Relaxed structures from a DFT study of CF4 adsorbed on fluorinated monoclinic HfO2(001), with 7.6 bridging F per nm²

They can include metastable forms and reference structures, such as a clean host or a free molecule. Learned potentials proposed many of the starting structures, and made any amorphous part.

A slab (CF20Hf32O56), relaxed in r2SCAN+rVV10 with the first 28 atoms held:
109
Lattice="10.179 0 0 0 10.3684 0 0 0 27" pbc="T T F"
F 4.031 1.17 5
F 9.121 1.17 5
F 4.032 6.354 5
F 9.121 6.354 5
O 4.256 3.743 5.235
O 9.346 3.743 5.235
O 4.256 8.927 5.235
O 9.346 8.927 5.235
F 1.398 0.967 5.609
F 6.487 0.967 5.609
F 1.398 6.151 5.609
F 6.488 6.151 5.609
Hf 3.034 4.912 6.149
Hf 8.123 4.912 6.149
Hf 3.034 10.096 6.149
Hf 8.123 10.096 6.149
Hf 0.001 2.387 6.374
Hf 5.09 2.387 6.374
Hf 0.001 7.572 6.374
Hf 5.09 7.572 6.374
O 1.676 3.53 6.748
O 6.765 3.53 6.748
O 1.676 8.714 6.748
O 6.765 8.714 6.748
O 3.606 1.24 7.465
O 8.695 1.24 7.466
O 3.606 6.424 7.466
O 8.695 6.424 7.465
O 4.036 3.889 7.772
O 9.128 3.889 7.77
O 4.037 9.073 7.77
O 9.127 9.073 7.77
O 0.853 1.597 8.263
O 5.941 1.599 8.264
O 0.853 6.781 8.264
O 5.94 6.784 8.267
Hf 2.458 2.775 8.666
Hf 7.55 2.774 8.665
Hf 2.461 7.958 8.666
Hf 7.55 7.957 8.665
Hf 4.707 0.226 9.112
Hf 9.796 0.227 9.113
Hf 4.707 5.41 9.115
Hf 9.8 5.409 9.115
O 6.364 4.224 9.444
O 6.361 9.402 9.448
O 1.271 4.217 9.457
O 1.269 9.4 9.451
O 3.139 1.326 10.054
O 8.228 1.325 10.054
O 3.138 6.509 10.059
O 8.23 6.509 10.057
O 8.71 3.845 10.344
O 3.617 9.028 10.345
O 8.706 9.03 10.345
O 3.617 3.848 10.35
O 5.48 0.944 10.954
O 0.397 0.954 10.951
O 0.396 6.135 10.958
O 5.48 6.128 10.962
Hf 2.057 4.949 11.299
Hf 7.143 4.943 11.285
Hf 2.052 10.129 11.285
Hf 7.139 10.126 11.286
Hf 4.295 2.402 11.735
Hf 9.389 2.402 11.735
Hf 4.292 7.582 11.741
Hf 9.38 7.584 11.737
O 5.931 3.54 12.101
O 0.829 3.563 12.13
O 5.918 8.735 12.12
O 0.817 8.751 12.125
O 2.707 1.29 12.638
O 7.808 1.281 12.637
O 7.793 6.468 12.644
O 2.711 6.473 12.652
O 3.167 3.946 12.943
O 8.256 3.936 12.925
O 3.157 9.123 12.922
O 8.248 9.118 12.929
O 5.067 1.656 13.649
O 10.156 1.662 13.665
O 5.052 6.859 13.68
O 10.142 6.852 13.664
Hf 1.667 2.783 14.022
Hf 6.763 2.763 14.002
Hf 1.657 7.966 14.015
Hf 6.753 7.961 14.02
Hf 3.712 0.274 14.252
Hf 8.807 0.265 14.262
Hf 3.711 5.463 14.302
Hf 8.796 5.453 14.264
F 5.376 4.187 14.698
F 5.394 9.45 14.727
F 0.278 4.229 14.767
F 0.288 9.414 14.776
O 2.491 1.435 15.184
O 7.579 1.423 15.182
O 2.441 6.617 15.189
O 7.567 6.611 15.191
F 2.724 3.994 15.414
F 7.814 3.99 15.391
F 2.752 9.175 15.393
F 7.828 9.171 15.399
F 4.745 5.723 16.622
F 5.036 7.862 16.836
C 4.763 6.757 17.503
F 3.592 6.845 18.081
F 5.701 6.514 18.388

A slab (CF20Hf32O56), relaxed in r2SCAN+rVV10 with the first 28 atoms held:
109
Lattice="10.179 0 0 0 10.3684 0 0 0 27" pbc="T T F"
F 4.031 1.17 5
F 9.121 1.17 5
F 4.032 6.354 5
F 9.121 6.354 5
O 4.256 3.743 5.235
O 9.346 3.743 5.235
O 4.256 8.927 5.235
O 9.346 8.927 5.235
F 1.398 0.967 5.609
F 6.487 0.967 5.609
F 1.398 6.151 5.609
F 6.488 6.151 5.609
Hf 3.034 4.912 6.149
Hf 8.123 4.912 6.149
Hf 3.034 10.096 6.149
Hf 8.123 10.096 6.149
Hf 0.001 2.387 6.374
Hf 5.09 2.387 6.374
Hf 0.001 7.572 6.374
Hf 5.09 7.572 6.374
O 1.676 3.53 6.748
O 6.765 3.53 6.748
O 1.676 8.714 6.748
O 6.765 8.714 6.748
O 3.606 1.24 7.465
O 8.695 1.24 7.466
O 3.606 6.424 7.466
O 8.695 6.424 7.465
O 4.036 3.89 7.772
O 9.128 3.889 7.77
O 4.037 9.073 7.77
O 9.127 9.073 7.77
O 0.853 1.597 8.263
O 5.941 1.599 8.264
O 0.853 6.781 8.264
O 5.94 6.784 8.267
Hf 2.458 2.775 8.666
Hf 7.55 2.775 8.665
Hf 2.461 7.958 8.666
Hf 7.55 7.957 8.665
Hf 4.707 0.226 9.112
Hf 9.796 0.227 9.113
Hf 4.707 5.41 9.115
Hf 9.8 5.409 9.115
O 6.364 4.224 9.444
O 6.36 9.402 9.448
O 1.271 4.217 9.457
O 1.269 9.401 9.451
O 3.139 1.326 10.054
O 8.228 1.325 10.054
O 3.138 6.51 10.059
O 8.23 6.509 10.057
O 8.71 3.845 10.344
O 3.617 9.028 10.345
O 8.706 9.03 10.345
O 3.617 3.848 10.35
O 5.48 0.944 10.954
O 0.397 0.954 10.951
O 0.396 6.135 10.958
O 5.48 6.128 10.961
Hf 2.057 4.949 11.299
Hf 7.143 4.943 11.285
Hf 2.052 10.129 11.285
Hf 7.139 10.126 11.286
Hf 4.295 2.402 11.735
Hf 9.389 2.402 11.735
Hf 4.292 7.583 11.74
Hf 9.38 7.584 11.736
O 5.93 3.541 12.102
O 0.829 3.563 12.13
O 5.918 8.735 12.12
O 0.817 8.751 12.124
O 2.707 1.29 12.639
O 7.808 1.281 12.637
O 7.793 6.468 12.644
O 2.712 6.473 12.652
O 3.167 3.947 12.944
O 8.256 3.937 12.925
O 3.157 9.124 12.922
O 8.248 9.118 12.929
O 5.067 1.656 13.649
O 10.156 1.663 13.665
O 5.053 6.859 13.681
O 10.142 6.852 13.663
Hf 1.667 2.783 14.022
Hf 6.763 2.764 14.003
Hf 1.657 7.966 14.014
Hf 6.754 7.961 14.02
Hf 3.712 0.274 14.252
Hf 8.807 0.266 14.262
Hf 3.711 5.463 14.302
Hf 8.797 5.453 14.264
F 5.376 4.187 14.7
F 5.394 9.449 14.729
F 0.278 4.229 14.767
F 0.288 9.415 14.775
O 2.491 1.435 15.184
O 7.58 1.424 15.182
O 2.439 6.616 15.188
O 7.568 6.611 15.191
F 2.725 3.994 15.414
F 7.814 3.99 15.391
F 2.752 9.174 15.393
F 7.828 9.172 15.399
F 4.742 5.732 16.622
F 5.044 7.867 16.859
C 4.747 6.76 17.511
F 3.563 6.854 18.062
F 5.662 6.503 18.415

A slab (CF20Hf32O56), relaxed in r2SCAN+rVV10 with the first 28 atoms held:
109
Lattice="10.179 0 0 0 10.3684 0 0 0 27" pbc="T T F"
F 4.031 1.17 5
F 9.121 1.17 5
F 4.032 6.354 5
F 9.121 6.354 5
O 4.256 3.743 5.235
O 9.346 3.743 5.235
O 4.256 8.927 5.235
O 9.346 8.927 5.235
F 1.398 0.967 5.609
F 6.487 0.967 5.609
F 1.398 6.151 5.609
F 6.488 6.151 5.609
Hf 3.034 4.912 6.149
Hf 8.123 4.912 6.149
Hf 3.034 10.096 6.149
Hf 8.123 10.096 6.149
Hf 0.001 2.387 6.374
Hf 5.09 2.387 6.374
Hf 0.001 7.572 6.374
Hf 5.09 7.572 6.374
O 1.676 3.53 6.748
O 6.765 3.53 6.748
O 1.676 8.714 6.748
O 6.765 8.714 6.748
O 3.606 1.24 7.465
O 8.695 1.24 7.466
O 3.606 6.424 7.466
O 8.695 6.424 7.465
O 4.037 3.889 7.771
O 9.127 3.889 7.771
O 4.037 9.073 7.771
O 9.126 9.074 7.771
O 0.853 1.597 8.263
O 5.943 1.597 8.263
O 0.853 6.781 8.263
O 5.943 6.781 8.262
Hf 2.459 2.774 8.666
Hf 7.55 2.774 8.666
Hf 2.46 7.958 8.666
Hf 7.549 7.958 8.665
Hf 4.708 0.227 9.114
Hf 9.796 0.227 9.114
Hf 4.708 5.411 9.113
Hf 9.798 5.41 9.114
O 1.269 4.215 9.455
O 6.358 4.215 9.453
O 1.269 9.401 9.452
O 6.359 9.401 9.453
O 3.14 1.326 10.056
O 8.229 1.326 10.056
O 3.14 6.509 10.055
O 8.23 6.51 10.055
O 3.617 3.848 10.35
O 8.708 3.847 10.348
O 3.617 9.031 10.346
O 8.706 9.032 10.347
O 0.397 0.955 10.953
O 5.485 0.953 10.956
O 0.397 6.138 10.953
O 5.487 6.137 10.951
Hf 2.053 4.947 11.292
Hf 7.142 4.944 11.289
Hf 2.053 10.131 11.288
Hf 7.141 10.128 11.291
Hf 4.296 2.404 11.739
Hf 9.385 2.402 11.739
Hf 4.297 7.584 11.736
Hf 9.383 7.585 11.735
O 0.824 3.566 12.133
O 5.914 3.566 12.132
O 5.916 8.745 12.126
O 0.821 8.751 12.126
O 2.712 1.29 12.641
O 7.802 1.283 12.643
O 2.714 6.473 12.64
O 7.801 6.467 12.639
O 3.162 3.942 12.936
O 8.251 3.933 12.929
O 3.159 9.124 12.927
O 8.25 9.117 12.934
O 5.062 1.667 13.668
O 10.155 1.661 13.667
O 5.065 6.844 13.657
O 10.156 6.846 13.653
Hf 1.668 2.778 14.025
Hf 6.755 2.782 14.024
Hf 1.662 7.964 14.014
Hf 6.756 7.957 14.024
Hf 3.714 0.271 14.261
Hf 8.802 0.27 14.266
Hf 3.712 5.459 14.274
Hf 8.812 5.451 14.259
F 5.379 9.422 14.745
F 0.286 4.224 14.773
F 5.372 4.229 14.772
F 0.284 9.41 14.77
O 2.484 1.426 15.187
O 7.579 1.437 15.186
O 2.455 6.605 15.176
O 7.601 6.622 15.183
F 2.739 3.991 15.405
F 7.821 4.002 15.397
F 2.749 9.167 15.399
F 7.815 9.185 15.403
F 5.03 7.1 16.614
F 4.827 9.04 17.558
C 4.646 7.743 17.73
F 3.38 7.487 17.967
F 5.39 7.32 18.734
